Computed properties of V3CdN2 (P63/mmc)

This crystal was modelled from Ti3ZnN2 (P63/mmc; itself a constructed crystal) by replacing Ti by V, then replacing Zn by Cd.

Method
r2SCAN: meta-GGA DFT (VASP), gave the structure
HSE06: hybrid DFT (VASP), at the r2SCAN geometry
PBEsol: plane-wave DFT (Quantum ESPRESSO), relaxed for itself
SevenNet-0: machine-learned potential, relaxed for itself

Computing times, on virtual CPUs of a shared Intel Xeon server
Method | k-points | One run
r2SCAN (VASP) | 12×12×2 | not given
r2SCAN (GPAW) | 12×12×2 | 5 min on 8 CPUs
PBEsol (Quantum ESPRESSO) | 12×12×2 | not given
HSE06 (VASP) | 12×12×2 | not given
SevenNet-0 | n/a | under 1 s on 1 CPU
PBEsol+DMFT (w2dynamics) | 16×16×2 | not given
One run is the wall time to compute the 12-atom cell from scratch, at fixed geometry with those k-points, plus any analysis of its bands, orbitals and charges, which differs between methods. HSE06 (VASP) takes its exact exchange from every second k-point along each axis. DMFT's k-points and times are for primitive cells, which can have fewer atoms, and one run covers its bands and all the iterations of its loop.

HSE06 tends to make a metal's bands too wide and its moments too large, so a GGA is often nearer to measurement. The density of states is a broadened average over interpolated bands, and can be 20% or more from the value at the Fermi level itself.

Properties
Formation energy (eV/atom): r2SCAN gives −0.844, PBEsol gives −0.885, SevenNet-0 gives −0.721
Volume per atom (Å³): r2SCAN gives 11.39, PBEsol gives 11.12, SevenNet-0 gives 11.70
Bulk modulus (GPa): SevenNet-0 gives 132
Density of states within 0.4 eV of E_F (states/eV per atom): r2SCAN gives 0.64, HSE06 gives 0.41, PBEsol gives 0.65

It has no band gap in r2SCAN, and the states at the Fermi level are mainly V d. It has none in HSE06 either. Dynamical mean-field theory (PBEsol+DMFT in w2dynamics; U = 5.8 eV and J = 0.64 eV on V d; a static U of 6 eV on N p) describes the paramagnet at 600 K. Such results depend on U and J, and some true Mott insulators stay metals. The paramagnet is a Fermi liquid. It has a mass enhancement of 1.4 and no large unscreened d moment.

Stability
At 0 K, SevenNet-0 finds it unstable, with imaginary vibration in a supercell of 48 atoms (down to 170i cm⁻¹).

Structure
The crystal is hexagonal (P63/mmc). Its primitive cell in POSCAR format:
V3CdN2
1.0
2.9006 0 0
-1.4503 2.512 0
0 0 18.7657
N V Cd
4 6 2
Direct
0.3333 0.6667 0.5649
0.6667 0.3333 0.4351
0.6667 0.3333 0.0649
0.3333 0.6667 0.9351
0 0 0
0 0 0.5
0.3333 0.6667 0.121
0.6667 0.3333 0.879
0.6667 0.3333 0.621
0.3333 0.6667 0.379
0 0 0.25
0 0 0.75